Relaxed structures: CdPSe3 on SnS2

In the stack, the two sheets are strained by up to about 3% to share a cell.

The stack (Cd8P8S26Se24Sn13), relaxed in r2SCAN+rVV10:
79
Lattice="13.1151 0 0 -6.5575 11.358 0 0 0 23.9562" pbc="T T F"
S 7.569 0.288 6.987
S 4.035 1.16 6.99
S 0.506 2.035 6.993
S 10.092 2.914 6.99
S 6.556 3.787 6.988
S 3.024 4.658 6.992
S -0.505 5.532 6.996
S 9.077 6.411 6.991
S 5.546 7.284 6.992
S 2.019 8.156 6.995
S -1.517 9.027 6.993
S -5.047 9.903 6.993
S 4.545 10.777 6.992
Sn 0 0 8.47
Sn 9.587 0.872 8.46
Sn 6.054 1.745 8.457
Sn 2.52 2.619 8.465
Sn -1.011 3.494 8.47
Sn 8.574 4.371 8.459
Sn 5.041 5.241 8.462
Sn 1.513 6.116 8.471
Sn -2.018 6.99 8.469
Sn 7.566 7.865 8.466
Sn 4.038 8.736 8.47
Sn 0.505 9.609 8.465
Sn -3.027 10.485 8.468
S 2.021 0.578 9.947
S 11.604 1.464 9.944
S 8.074 2.333 9.924
S 4.536 3.191 9.932
S 1.007 4.075 9.943
S -2.531 4.956 9.943
S 7.048 5.824 9.934
S 3.528 6.694 9.947
S 0.002 7.572 9.948
S -3.533 8.444 9.943
S 6.054 9.321 9.948
S 2.531 10.198 9.938
S -0.999 11.062 9.938
Se 4.596 0.118 13.422
Se 11.158 0.108 13.401
Se 1.391 2.157 13.404
Se 7.945 2.153 13.441
Se -1.783 3.915 13.412
Se 4.776 3.931 13.426
Se 1.328 5.794 13.409
Se 7.899 5.789 13.43
Se -1.886 7.839 13.409
Se 4.67 7.837 13.412
Se -5.069 9.6 13.404
Se 1.483 9.592 13.422
P 0.313 3.956 14.049
P 6.871 3.959 14.066
P -2.972 9.635 14.051
P 3.587 9.634 14.051
Cd 0.311 0.17 15.123
Cd 6.867 0.169 15.131
Cd -2.967 5.848 15.127
Cd 3.588 5.851 15.127
Cd 3.587 2.062 15.242
Cd 10.149 2.064 15.242
Cd 0.311 7.742 15.239
Cd 6.867 7.744 15.24
P 0.311 3.957 16.309
P 6.869 3.958 16.319
P -2.97 9.635 16.31
P 3.588 9.634 16.311
Se -0.706 2.122 16.947
Se 2.408 3.991 16.949
Se -0.769 5.754 16.949
Se -3.987 7.802 16.949
Se -0.873 9.671 16.949
Se 5.685 9.672 16.948
Se 2.508 0.073 16.951
Se 9.069 0.074 16.951
Se 5.848 2.125 16.952
Se 8.966 3.991 16.955
Se 5.79 5.756 16.954
Se 2.572 7.801 16.951
